Relaxed structures from a DFT study of Al on Mo's site in free-standing monolayer 2H-MoTe2

They can include metastable forms and reference structures, such as a clean host or a free molecule. Learned potentials proposed many of the starting structures, and made any amorphous part.

A slab (AlMo35Te72, charge +1, net moment 2 μB), relaxed in HSE06:
108
Lattice="21.0747 0 0 -10.5374 18.2512 0 0 0 20" pbc="T T F"
Te -1.761 5.128 8.139
Te 1.763 5.131 8.139
Te 3.542 2.031 8.216
Te 7.044 2.026 8.213
Te 10.538 2.033 8.201
Te 14.031 2.025 8.21
Te 17.536 2.031 8.216
Te 5.27 5.087 8.219
Te 8.783 5.075 8.211
Te 12.293 5.074 8.212
Te 15.806 5.084 8.221
Te -3.52 8.122 8.206
Te 0 8.108 8.239
Te 3.519 8.123 8.205
Te 7.031 8.114 8.199
Te 10.538 8.115 8.211
Te 14.044 8.113 8.198
Te -5.259 11.139 8.207
Te 5.257 11.138 8.206
Te -1.752 11.151 8.2
Te 1.75 11.151 8.2
Te 8.773 11.151 8.21
Te 12.3 11.152 8.212
Te -6.974 14.153 8.161
Te -3.502 14.186 8.225
Te -0.001 14.184 8.203
Te 3.5 14.185 8.221
Te 6.973 14.151 8.164
Te 10.538 14.197 8.221
Te -8.64 17.194 8.227
Te -5.186 17.213 8.158
Te -1.735 17.232 8.203
Te 1.735 17.232 8.204
Te 5.188 17.214 8.16
Te 8.64 17.19 8.224
Te 0.002 2.083 8.398
Mo 10.536 0.009 9.998
Mo 8.794 3.041 9.998
Mo 12.283 3.04 9.998
Mo 15.781 3.048 9.998
Mo 5.292 3.053 9.998
Mo 1.878 3.235 10.001
Mo 19.2 3.23 10
Mo 0 6.029 10
Mo -3.479 6.098 9.999
Mo 3.482 6.101 9.999
Mo 7.028 6.101 9.998
Mo 10.538 6.088 9.998
Mo 14.048 6.101 9.998
Mo -1.775 9.137 9.999
Mo 1.774 9.137 9.999
Mo 5.279 9.117 9.998
Mo 8.774 9.126 9.997
Mo 12.303 9.125 9.997
Mo 15.794 9.116 9.998
Mo -3.503 12.147 9.998
Mo 3.501 12.149 9.997
Mo -7.001 12.169 9.997
Mo -0.001 12.159 9.998
Mo 7 12.164 9.996
Mo 10.535 12.159 9.995
Mo -8.674 15.083 9.994
Mo 8.676 15.088 9.994
Mo -5.28 15.218 9.996
Mo -1.738 15.21 9.998
Mo 1.739 15.208 9.997
Mo 5.273 15.214 9.996
Al 10.533 17.929 9.986
Mo -6.825 18.239 9.996
Mo -3.489 18.228 9.998
Mo 3.488 18.231 9.997
Mo 6.834 18.237 9.995
Te 0.002 2.09 11.607
Te 3.544 2.028 11.78
Te 7.045 2.025 11.783
Te 10.538 2.032 11.795
Te 14.031 2.025 11.785
Te 17.534 2.028 11.78
Te 5.27 5.087 11.778
Te 8.784 5.075 11.785
Te 12.292 5.074 11.785
Te 15.806 5.084 11.777
Te -3.521 8.122 11.791
Te 0 8.109 11.759
Te 3.52 8.124 11.792
Te 7.031 8.115 11.796
Te 10.538 8.116 11.784
Te 14.044 8.114 11.798
Te -5.26 11.14 11.788
Te 5.258 11.14 11.788
Te -1.752 11.152 11.797
Te 1.75 11.152 11.796
Te 8.774 11.152 11.783
Te 12.3 11.153 11.781
Te -6.977 14.156 11.831
Te -3.503 14.187 11.77
Te 0 14.185 11.792
Te 3.501 14.186 11.773
Te 6.975 14.153 11.826
Te 10.537 14.199 11.767
Te -8.647 17.198 11.757
Te -5.188 17.212 11.835
Te -1.735 17.232 11.793
Te 1.735 17.232 11.791
Te 5.19 17.213 11.832
Te 8.646 17.194 11.76
Te -1.762 5.13 11.861
Te 1.764 5.133 11.861

A slab (AlMo35Te72, net moment 3 μB), relaxed in HSE06:
108
Lattice="21.0747 0 0 -10.5374 18.2512 0 0 0 20" pbc="T T F"
Te 3.511 2.027 8.229
Te 7.031 2.022 8.218
Te 10.537 2.03 8.208
Te 14.043 2.022 8.218
Te 17.564 2.027 8.23
Te 0 2.138 8.247
Te -1.769 5.133 8.167
Te 1.769 5.134 8.166
Te 5.267 5.079 8.217
Te 8.781 5.07 8.217
Te 12.294 5.069 8.217
Te 15.808 5.078 8.218
Te -3.517 8.127 8.209
Te 0 8.122 8.228
Te 3.517 8.128 8.209
Te 7.027 8.111 8.208
Te 10.537 8.112 8.217
Te 14.048 8.11 8.208
Te -5.257 11.141 8.209
Te 5.257 11.142 8.208
Te -1.751 11.156 8.207
Te 1.751 11.156 8.206
Te 8.773 11.151 8.217
Te 12.302 11.151 8.217
Te -6.975 14.152 8.166
Te -3.503 14.19 8.228
Te 0 14.19 8.207
Te 3.504 14.19 8.228
Te 6.976 14.153 8.166
Te 10.538 14.197 8.229
Te -8.684 17.182 8.245
Te -5.206 17.216 8.166
Te -1.74 17.233 8.209
Te 1.74 17.234 8.209
Te 5.208 17.217 8.166
Te 8.689 17.185 8.248
Al 0.001 -0.001 9.991
Mo 10.537 0.006 10.001
Mo 5.281 3.05 10.001
Mo 8.788 3.037 10.002
Mo 12.287 3.036 10.002
Mo 15.793 3.049 10.002
Mo -1.817 3.2 10
Mo 1.817 3.201 9.999
Mo -3.501 6.11 10.001
Mo 0 6.073 10
Mo 3.501 6.11 10.001
Mo 7.024 6.092 10.001
Mo 10.537 6.084 10.002
Mo 14.051 6.092 10.002
Mo -1.766 9.14 10.001
Mo 1.766 9.14 10.001
Mo 5.274 9.123 10.001
Mo 8.773 9.123 10.001
Mo 12.302 9.122 10.002
Mo 15.8 9.122 10.002
Mo -6.997 12.164 10.001
Mo -3.504 12.152 10.001
Mo 0 12.167 10.001
Mo 3.505 12.152 10.001
Mo 6.996 12.165 10
Mo 10.537 12.153 10.001
Mo -8.674 15.078 9.999
Mo 8.675 15.078 9.999
Mo -5.278 15.214 10
Mo -1.739 15.211 10.001
Mo 1.739 15.21 10.001
Mo 5.278 15.215 10
Mo -6.856 18.225 9.999
Mo -3.495 18.228 10.001
Mo 3.496 18.228 10.001
Mo 6.858 18.225 10
Te 0 2.133 11.747
Te -8.69 17.185 11.747
Te 8.69 17.184 11.749
Te 3.51 2.026 11.77
Te 7.03 2.022 11.784
Te 10.537 2.03 11.795
Te 14.043 2.021 11.785
Te 17.565 2.026 11.771
Te -1.768 5.132 11.834
Te 1.768 5.132 11.834
Te 5.266 5.078 11.785
Te 8.78 5.069 11.787
Te 12.294 5.069 11.787
Te 15.808 5.078 11.785
Te -3.517 8.127 11.794
Te 0 8.121 11.774
Te 3.517 8.127 11.793
Te 7.026 8.111 11.795
Te 10.537 8.113 11.786
Te 14.048 8.111 11.795
Te -5.258 11.142 11.794
Te 5.258 11.142 11.793
Te -1.751 11.156 11.796
Te 1.751 11.156 11.796
Te 8.772 11.152 11.784
Te 12.302 11.151 11.785
Te -6.977 14.154 11.834
Te -3.504 14.191 11.774
Te 0 14.19 11.796
Te 3.504 14.191 11.773
Te 6.977 14.154 11.833
Te 10.537 14.199 11.77
Te -5.208 17.216 11.834
Te -1.74 17.233 11.794
Te 1.741 17.233 11.793
Te 5.208 17.216 11.834

A slab (AlMo35Te72, net moment 3 μB), relaxed in HSE06:
108
Lattice="21.0747 0 0 -10.5374 18.2512 0 0 0 20" pbc="T T F"
Te 3.55 2.05 8.134
Te -0.05 2.252 8.068
Te -8.612 17.083 8.067
Te 7.05 2.03 8.202
Te 10.546 2.028 8.22
Te 14.049 2.006 8.249
Te 1.778 5.124 8.179
Te 5.283 5.092 8.202
Te 8.791 5.076 8.212
Te 12.297 5.065 8.233
Te 15.801 5.07 8.231
Te -1.787 5.169 8.152
Te -3.519 8.133 8.219
Te 0.006 8.137 8.217
Te 3.521 8.137 8.204
Te 7.029 8.119 8.22
Te 10.535 8.117 8.233
Te 14.047 8.11 8.219
Te -5.254 11.138 8.219
Te 12.291 11.149 8.231
Te -1.746 11.16 8.214
Te 1.759 11.164 8.222
Te 5.264 11.154 8.237
Te 8.761 11.164 8.249
Te -6.955 14.12 8.151
Te -3.488 14.189 8.217
Te 0.01 14.193 8.222
Te 6.981 14.19 8.214
Te -5.211 17.229 8.179
Te -1.731 17.233 8.204
Te 1.754 17.234 8.237
Te 5.241 17.203 8.215
Te 17.556 1.999 8.276
Te 3.518 14.199 8.274
Te 10.508 14.205 8.275
Te 8.894 17.303 8.661
Al 0.671 0.388 9.792
Mo 3.592 0.043 9.932
Mo 1.832 3.09 9.932
Mo 10.531 0.003 10.014
Mo 5.271 3.044 9.968
Mo 8.79 3.05 10
Mo 12.289 3.032 10.02
Mo 15.789 3.053 10.028
Mo -1.798 3.219 9.975
Mo -3.506 6.11 10.007
Mo -0.016 6.089 9.982
Mo 3.521 6.117 9.987
Mo 7.036 6.088 10
Mo 10.536 6.083 10.012
Mo 14.051 6.095 10.015
Mo -1.756 9.141 10.005
Mo 1.769 9.136 10.005
Mo 5.268 9.119 10.013
Mo 8.77 9.127 10.02
Mo 12.304 9.122 10.015
Mo 15.8 9.123 10.012
Mo 3.505 12.148 10.029
Mo 10.538 12.147 10.028
Mo -6.999 12.161 10.007
Mo -3.499 12.16 10.005
Mo 0 12.168 10.014
Mo 6.991 12.18 10.041
Mo -8.649 15.085 9.974
Mo -5.272 15.193 9.982
Mo -1.742 15.216 10.005
Mo 1.735 15.214 10.029
Mo -3.48 18.243 9.987
Mo 3.506 18.216 10.042
Mo 8.643 15.034 10.105
Mo 5.286 15.22 10.067
Mo 6.804 18.22 10.105
Te -0.047 2.095 11.709
Te -8.748 17.163 11.708
Te 3.516 2.03 11.75
Te 7.02 2.03 11.767
Te 10.526 2.032 11.802
Te 14.04 2.024 11.811
Te 17.582 2.073 11.794
Te -1.758 5.143 11.825
Te 1.767 5.066 11.755
Te 5.268 5.066 11.767
Te 8.779 5.069 11.795
Te 12.293 5.071 11.798
Te 15.807 5.089 11.802
Te -3.511 8.129 11.798
Te 0.007 8.113 11.777
Te 3.511 8.109 11.799
Te 7.022 8.1 11.802
Te 10.538 8.111 11.798
Te 14.051 8.113 11.809
Te -5.254 11.146 11.798
Te 1.744 11.145 11.809
Te 5.25 11.125 11.818
Te 8.773 11.148 11.81
Te 12.31 11.145 11.802
Te -1.754 11.156 11.803
Te -6.964 14.158 11.825
Te -3.508 14.202 11.777
Te -0.014 14.19 11.809
Te 3.486 14.18 11.81
Te 10.586 14.19 11.794
Te 8.619 17.144 11.807
Te -5.267 17.249 11.755
Te -1.76 17.238 11.799
Te 1.722 17.236 11.819
Te 6.943 14.128 11.933
Te 5.169 17.201 11.933

A slab (AlMo35Te72, net moment 1 μB), relaxed in HSE06:
108
Lattice="21.0747 0 0 -10.5374 18.2512 0 0 0 20" pbc="T T F"
Te 3.511 2.026 8.229
Te 7.032 2.021 8.217
Te 10.537 2.03 8.207
Te 14.042 2.022 8.218
Te 17.562 2.028 8.228
Te -1.769 5.133 8.165
Te 1.767 5.132 8.165
Te 5.266 5.078 8.218
Te 8.78 5.069 8.215
Te 12.294 5.07 8.215
Te 15.808 5.079 8.218
Te -3.516 8.128 8.206
Te 0.001 8.12 8.228
Te 3.518 8.127 8.207
Te 7.027 8.11 8.206
Te 10.537 8.113 8.215
Te 14.048 8.111 8.207
Te -5.256 11.141 8.208
Te 5.258 11.141 8.207
Te -1.75 11.156 8.205
Te 1.752 11.156 8.204
Te 8.774 11.152 8.218
Te 12.304 11.151 8.216
Te -6.974 14.153 8.167
Te -3.502 14.189 8.226
Te 0.001 14.189 8.205
Te 3.505 14.191 8.228
Te 6.976 14.155 8.164
Te 10.538 14.197 8.229
Te -5.207 17.215 8.168
Te -1.739 17.232 8.207
Te 1.74 17.233 8.206
Te 5.207 17.216 8.165
Te -0.002 2.135 8.253
Te -8.687 17.184 8.251
Te 8.688 17.187 8.253
Mo 10.539 0.005 10
Mo 5.281 3.047 10.001
Mo 8.787 3.036 10
Mo 12.286 3.038 10
Mo 15.794 3.048 10.001
Mo -1.825 3.203 10.001
Mo 1.822 3.202 10.001
Mo -3.5 6.113 10
Mo 0 6.069 10
Mo 3.499 6.11 10
Mo 7.024 6.093 10
Mo 10.537 6.084 10
Mo 14.049 6.092 10
Mo -1.766 9.14 10
Mo 1.767 9.14 9.999
Mo 5.276 9.122 9.999
Mo 8.773 9.122 10
Mo 12.301 9.123 10
Mo 15.802 9.122 10
Mo 3.505 12.15 9.999
Mo -6.994 12.162 10
Mo -3.502 12.151 10
Mo 0.002 12.166 9.999
Mo 6.995 12.166 9.999
Mo 10.541 12.154 10
Mo -8.674 15.077 10.001
Mo 8.675 15.073 10
Mo -5.274 15.213 10.001
Mo -1.737 15.209 10
Mo 1.739 15.211 10
Mo 5.281 15.217 10
Al -10.536 18.249 10
Mo -6.856 18.225 10.001
Mo -3.492 18.227 10.001
Mo 3.493 18.226 10
Mo 6.85 18.23 10.001
Te -0.002 2.133 11.749
Te -8.689 17.184 11.749
Te 8.688 17.185 11.75
Te 3.511 2.026 11.773
Te 7.032 2.021 11.784
Te 10.537 2.03 11.793
Te 14.041 2.021 11.783
Te 17.562 2.028 11.775
Te -1.769 5.134 11.836
Te 1.767 5.132 11.836
Te 5.266 5.078 11.783
Te 8.78 5.07 11.785
Te 12.293 5.07 11.786
Te 15.808 5.08 11.783
Te -3.516 8.128 11.794
Te 0.001 8.12 11.771
Te 3.518 8.127 11.792
Te 7.027 8.111 11.794
Te 10.537 8.113 11.785
Te 14.048 8.111 11.793
Te -5.255 11.141 11.792
Te 5.258 11.142 11.792
Te -1.749 11.156 11.795
Te 1.753 11.156 11.795
Te 8.773 11.152 11.782
Te 12.304 11.151 11.785
Te -6.975 14.153 11.833
Te -3.502 14.189 11.774
Te 0.001 14.188 11.794
Te 3.505 14.19 11.771
Te 6.976 14.155 11.835
Te 10.537 14.198 11.772
Te -5.206 17.215 11.834
Te -1.739 17.232 11.793
Te 1.74 17.232 11.794
Te 5.206 17.216 11.836

A slab (AlMo35Te72, charge +2, net moment 3 μB), relaxed in HSE06:
108
Lattice="21.0747 0 0 -10.5374 18.2512 0 0 0 20" pbc="T T F"
Te -1.746 5.115 8.131
Te -6.966 14.138 8.109
Te 6.952 14.125 8.107
Te 10.535 14.18 8.139
Te 8.556 17.148 8.091
Te -8.595 17.17 8.084
Te -5.18 17.222 8.116
Te 5.168 17.207 8.088
Te 7.043 2.035 8.188
Te 10.54 2.037 8.165
Te 14.054 2.035 8.197
Te 17.583 2.04 8.207
Te 3.526 2.06 8.194
Te 1.753 5.117 8.161
Te 5.264 5.092 8.203
Te 8.783 5.077 8.186
Te 12.297 5.076 8.195
Te 15.819 5.084 8.193
Te -3.515 8.098 8.215
Te 0.006 8.096 8.234
Te 3.519 8.117 8.189
Te 7.028 8.109 8.176
Te 10.536 8.112 8.176
Te 14.047 8.107 8.171
Te -5.254 11.129 8.173
Te -1.749 11.139 8.177
Te 1.747 11.142 8.183
Te 5.252 11.127 8.171
Te 8.767 11.14 8.166
Te 12.305 11.138 8.172
Te -3.496 14.18 8.19
Te -0.002 14.18 8.17
Te 3.492 14.176 8.187
Te -1.733 17.235 8.172
Te 1.737 17.237 8.183
Te -0.01 2.024 8.514
Al 10.523 17.822 9.765
Mo 3.688 0.002 9.934
Mo 10.532 12.161 9.941
Mo -8.691 15.1 9.908
Mo 8.673 15.077 9.908
Mo -5.284 15.219 9.947
Mo 5.275 15.23 9.947
Mo 6.791 18.229 9.94
Mo 10.535 0.023 9.969
Mo 8.805 3.043 9.972
Mo 12.284 3.029 9.973
Mo 5.29 3.055 9.98
Mo 15.815 3.07 9.985
Mo 1.888 3.237 10.04
Mo -1.883 3.286 10.043
Mo -3.471 6.038 10
Mo -0.02 6.024 10.017
Mo 3.485 6.107 9.995
Mo 7.029 6.099 9.979
Mo 10.536 6.095 9.974
Mo 14.072 6.096 9.981
Mo -1.761 9.134 9.99
Mo 1.78 9.131 9.989
Mo 5.28 9.118 9.978
Mo 8.778 9.127 9.967
Mo 12.3 9.114 9.967
Mo 15.78 9.117 9.979
Mo -3.505 12.139 9.97
Mo 3.509 12.145 9.969
Mo -7.001 12.167 9.956
Mo -0.006 12.162 9.976
Mo 6.998 12.161 9.958
Mo -1.734 15.21 9.966
Mo 1.737 15.202 9.966
Mo -3.491 18.231 9.965
Mo 3.529 18.226 9.964
Te -8.713 17.245 11.644
Te 8.671 17.23 11.633
Te 0.003 2.24 11.722
Te 8.78 11.161 11.744
Te 12.292 11.159 11.737
Te -3.514 14.192 11.732
Te 3.509 14.188 11.735
Te 10.535 14.211 11.694
Te 3.564 2.01 11.774
Te 7.051 2.023 11.756
Te 10.539 2.032 11.779
Te 14.044 2.021 11.75
Te 17.546 1.994 11.771
Te 5.278 5.086 11.766
Te 8.788 5.074 11.764
Te 12.29 5.073 11.757
Te 15.803 5.079 11.783
Te -3.528 8.118 11.764
Te 0.007 8.123 11.764
Te 3.531 8.134 11.785
Te 7.039 8.118 11.773
Te 10.536 8.12 11.762
Te 14.036 8.117 11.781
Te -5.269 11.149 11.764
Te 5.266 11.145 11.765
Te -1.756 11.158 11.78
Te 1.754 11.161 11.774
Te -7.004 14.177 11.767
Te -0.002 14.189 11.769
Te 6.99 14.167 11.77
Te -5.213 17.217 11.781
Te -1.739 17.234 11.762
Te 1.744 17.236 11.751
Te 5.194 17.201 11.81
Te -1.77 5.159 11.916
Te 1.779 5.159 11.879

A slab (AlMo35Te72, charge -1, net moment 2 μB), relaxed in r2SCAN+rVV10:
108
Lattice="21.2375 0 0 -10.6187 18.3922 0 0 0 20" pbc="T T F"
Te 7.094 2.041 8.217
Te 10.625 2.045 8.205
Te 14.164 2.034 8.208
Te 17.725 2.03 8.238
Te 0.018 2.126 8.241
Te 3.568 2.06 8.191
Te 5.314 5.125 8.217
Te 8.856 5.114 8.204
Te 12.397 5.109 8.212
Te 15.939 5.109 8.212
Te -1.772 5.166 8.154
Te 1.791 5.151 8.188
Te -3.539 8.185 8.207
Te 0.005 8.182 8.221
Te 3.542 8.194 8.192
Te 7.082 8.181 8.205
Te 10.622 8.183 8.212
Te 14.161 8.176 8.199
Te -5.301 11.235 8.207
Te -1.767 11.242 8.196
Te 1.761 11.242 8.2
Te 5.294 11.228 8.203
Te 8.842 11.25 8.208
Te 12.393 11.251 8.212
Te -7.029 14.275 8.151
Te -3.531 14.307 8.22
Te -0.003 14.298 8.2
Te 3.52 14.295 8.215
Te 7.013 14.259 8.154
Te 10.62 14.339 8.242
Te -8.769 17.345 8.241
Te 5.24 17.338 8.157
Te 8.753 17.314 8.249
Te -5.264 17.368 8.189
Te -1.752 17.365 8.192
Te 1.753 17.364 8.203
Al 0.018 0.009 9.998
Mo 3.675 0.046 10
Mo 10.615 -0.002 10
Mo 5.32 3.073 10
Mo 8.867 3.073 10
Mo 12.396 3.057 10
Mo 15.925 3.064 10.001
Mo -1.793 3.225 10
Mo 1.876 3.162 10
Mo -3.518 6.144 10
Mo -0.01 6.123 10
Mo 7.095 6.143 10
Mo 10.623 6.134 10
Mo 14.168 6.142 10
Mo 3.536 6.183 10
Mo -1.773 9.214 10
Mo 1.785 9.211 10
Mo 5.305 9.194 10
Mo 8.844 9.208 10
Mo 12.403 9.201 10
Mo 15.924 9.193 10
Mo 3.525 12.248 10
Mo -7.057 12.275 10
Mo -3.526 12.251 10
Mo -0.006 12.259 10
Mo 7.047 12.259 10
Mo 10.615 12.259 10
Mo -8.715 15.227 10
Mo 8.702 15.201 10.001
Mo -5.322 15.322 10
Mo -1.75 15.334 10
Mo 1.751 15.323 10
Mo 5.299 15.321 10.001
Mo 6.902 18.337 10.001
Mo -3.499 18.364 10
Mo 3.522 18.368 10
Te 7.094 2.041 11.783
Te 10.625 2.045 11.795
Te 14.163 2.034 11.793
Te 17.726 2.03 11.764
Te 0.018 2.123 11.757
Te 3.567 2.06 11.809
Te 5.314 5.125 11.783
Te 8.856 5.114 11.796
Te 12.397 5.109 11.788
Te 15.939 5.109 11.789
Te -1.771 5.166 11.846
Te 1.79 5.151 11.812
Te -3.539 8.185 11.793
Te 0.005 8.182 11.78
Te 3.542 8.194 11.809
Te 7.082 8.18 11.795
Te 10.622 8.183 11.788
Te 14.161 8.176 11.801
Te -5.3 11.235 11.793
Te -1.767 11.242 11.804
Te 1.76 11.242 11.8
Te 5.294 11.228 11.797
Te 8.842 11.25 11.792
Te 12.394 11.25 11.789
Te -7.029 14.275 11.849
Te -3.531 14.307 11.779
Te -0.004 14.298 11.8
Te 3.52 14.295 11.785
Te 7.013 14.258 11.847
Te 10.62 14.34 11.759
Te -8.772 17.346 11.757
Te 5.239 17.338 11.844
Te 8.752 17.313 11.754
Te -5.265 17.368 11.811
Te -1.752 17.365 11.808
Te 1.753 17.364 11.797

A slab (AlMo35Te72, charge -1, net moment 2 μB), relaxed in r2SCAN+rVV10:
108
Lattice="21.2375 0 0 -10.6187 18.3922 0 0 0 20" pbc="T T F"
Te -8.619 17.279 7.983
Te 8.621 17.279 7.984
Te -7.03 14.251 8.14
Te 7.031 14.251 8.138
Te 10.62 14.255 8.082
Te -5.205 17.35 8.125
Te 5.207 17.351 8.127
Te 7.068 2.049 8.23
Te 10.62 2.046 8.217
Te 14.171 2.05 8.231
Te 5.286 5.109 8.243
Te 8.841 5.102 8.229
Te 12.399 5.102 8.229
Te 15.953 5.108 8.244
Te -3.527 8.172 8.231
Te 3.529 8.173 8.231
Te 7.068 8.157 8.212
Te 10.62 8.154 8.2
Te 14.171 8.157 8.213
Te -5.285 11.215 8.184
Te -1.758 11.229 8.213
Te 1.759 11.229 8.212
Te 5.287 11.215 8.184
Te 8.834 11.209 8.176
Te 12.406 11.209 8.176
Te -3.513 14.286 8.197
Te 0.001 14.295 8.199
Te 3.515 14.286 8.197
Te -1.749 17.369 8.211
Te 1.75 17.369 8.21
Te 3.477 2.074 8.293
Te 17.762 2.074 8.292
Te -1.743 5.126 8.259
Te 1.745 5.128 8.257
Te 0.001 8.168 8.262
Te 0.002 1.918 8.557
Al 10.619 17.773 9.647
Mo 10.62 12.258 9.935
Mo 8.844 15.241 9.874
Mo 12.395 15.242 9.874
Mo -6.914 18.326 9.947
Mo 6.917 18.327 9.948
Mo 10.62 0.004 10.012
Mo 5.315 3.069 10.038
Mo 8.854 3.053 10.018
Mo 12.385 3.054 10.018
Mo 15.926 3.068 10.039
Mo 7.069 6.13 10.021
Mo 10.62 6.128 10.011
Mo 14.17 6.129 10.022
Mo -3.526 6.159 10.046
Mo 3.527 6.158 10.046
Mo -5.308 9.203 10.008
Mo -1.774 9.214 10.03
Mo 1.776 9.215 10.03
Mo 5.311 9.203 10.007
Mo 8.851 9.182 9.988
Mo 12.389 9.183 9.989
Mo -7.052 12.239 9.966
Mo -3.537 12.247 9.994
Mo 3.538 12.247 9.994
Mo 7.053 12.239 9.966
Mo 0.001 12.268 10.008
Mo -5.295 15.336 9.959
Mo -1.754 15.319 9.998
Mo 1.756 15.319 9.998
Mo 5.297 15.336 9.959
Mo -3.526 18.371 10.003
Mo 3.527 18.37 10.003
Mo 0.002 6.148 10.086
Mo -1.785 3.22 10.154
Mo 1.786 3.224 10.152
Te -8.837 17.41 11.621
Te 8.836 17.406 11.622
Te 8.857 11.252 11.75
Te -7.104 14.313 11.726
Te 7.105 14.312 11.727
Te 10.62 14.318 11.705
Te 3.544 1.984 11.803
Te 7.085 2.025 11.81
Te 10.62 2.038 11.816
Te 14.154 2.025 11.81
Te 17.695 1.983 11.806
Te 5.308 5.111 11.826
Te 8.849 5.106 11.805
Te 12.39 5.106 11.806
Te 15.932 5.111 11.826
Te -3.553 8.209 11.825
Te 0.001 8.225 11.837
Te 3.555 8.209 11.824
Te 7.087 8.184 11.799
Te 10.62 8.18 11.793
Te 14.153 8.183 11.799
Te 5.317 11.25 11.794
Te -5.315 11.25 11.794
Te -1.772 11.262 11.809
Te 1.774 11.262 11.809
Te 12.382 11.252 11.751
Te -3.549 14.301 11.77
Te 0.001 14.306 11.805
Te 3.551 14.301 11.769
Te -5.266 17.33 11.815
Te 5.268 17.33 11.814
Te -1.761 17.359 11.8
Te 1.763 17.358 11.801
Te -1.791 5.22 11.93
Te 1.793 5.221 11.931
Te 0.002 2.282 12.017

A slab (AlMo35Te72, charge -1), relaxed in r2SCAN+rVV10:
108
Lattice="21.2375 0 0 -10.6187 18.3922 0 0 0 20" pbc="T T F"
Te -8.628 17.321 7.982
Te 8.563 17.257 7.99
Te 10.62 14.254 8.096
Te 10.629 8.157 8.242
Te -5.292 11.225 8.233
Te 5.279 11.204 8.225
Te 8.835 11.211 8.213
Te 12.41 11.212 8.211
Te 7.005 14.234 8.168
Te -7.049 14.277 8.176
Te -3.522 14.294 8.237
Te -0.009 14.288 8.244
Te 3.498 14.273 8.234
Te 5.181 17.335 8.155
Te -5.223 17.377 8.186
Te -1.744 17.363 8.242
Te 7.106 2.05 8.261
Te 10.64 2.045 8.262
Te 14.194 2.045 8.28
Te 3.548 2.108 8.253
Te -1.732 5.107 8.299
Te 1.757 5.124 8.303
Te 5.304 5.123 8.286
Te 8.86 5.109 8.263
Te 12.415 5.1 8.277
Te 15.967 5.092 8.296
Te -3.526 8.163 8.288
Te 0.003 8.16 8.31
Te 3.528 8.168 8.268
Te 7.074 8.163 8.254
Te 14.178 8.156 8.256
Te -1.766 11.226 8.258
Te 1.752 11.221 8.257
Te 1.747 17.363 8.258
Te 17.805 2.05 8.38
Te 0.032 1.94 8.549
Al 10.574 17.798 9.576
Mo 8.837 15.223 9.884
Mo 12.359 15.296 9.891
Mo 3.662 0.03 9.971
Mo 8.858 9.19 10.028
Mo 12.395 9.188 10.03
Mo 3.533 12.239 10.036
Mo 7.047 12.232 10.002
Mo -7.067 12.259 10.005
Mo -3.54 12.256 10.038
Mo 10.625 12.269 9.966
Mo -5.309 15.344 9.993
Mo -1.761 15.324 10.04
Mo 1.75 15.309 10.041
Mo 5.274 15.33 9.995
Mo 6.887 18.273 9.996
Mo -3.501 18.374 10.037
Mo 3.532 18.361 10.049
Mo 12.407 3.049 10.064
Mo 5.339 3.063 10.057
Mo 8.876 3.067 10.055
Mo 15.943 3.059 10.098
Mo 1.892 3.154 10.135
Mo -3.511 6.137 10.098
Mo -0.01 6.134 10.128
Mo 7.094 6.136 10.059
Mo 10.632 6.13 10.053
Mo 14.184 6.13 10.069
Mo 3.53 6.16 10.085
Mo -5.312 9.206 10.053
Mo -1.771 9.213 10.078
Mo 1.782 9.206 10.075
Mo 5.306 9.196 10.05
Mo -0.007 12.261 10.054
Mo -0.003 18.389 10.054
Mo -1.716 3.229 10.223
Te 8.816 17.383 11.612
Te -8.921 17.518 11.606
Te 10.614 14.337 11.729
Te -7.137 14.354 11.75
Te 7.11 2.03 11.839
Te 17.73 1.956 11.843
Te 8.864 5.11 11.85
Te 12.401 5.105 11.849
Te 7.095 8.187 11.838
Te 10.626 8.185 11.833
Te 14.155 8.187 11.846
Te 5.315 11.243 11.834
Te -5.326 11.265 11.832
Te 8.863 11.261 11.784
Te 12.379 11.263 11.789
Te -3.565 14.315 11.81
Te -0.01 14.301 11.847
Te 3.539 14.288 11.814
Te 7.098 14.309 11.753
Te -5.295 17.364 11.812
Te -1.764 17.357 11.848
Te 1.756 17.351 11.841
Te 3.604 2.013 11.859
Te 10.631 2.037 11.855
Te 14.167 2.014 11.861
Te 5.326 5.11 11.851
Te 15.942 5.104 11.877
Te 1.797 5.157 11.939
Te -3.553 8.206 11.866
Te 0.008 8.213 11.879
Te 3.555 8.196 11.872
Te -1.781 11.262 11.856
Te 1.77 11.255 11.853
Te 5.243 17.306 11.87
Te 0.042 2.241 12.018
Te -1.781 5.228 11.993
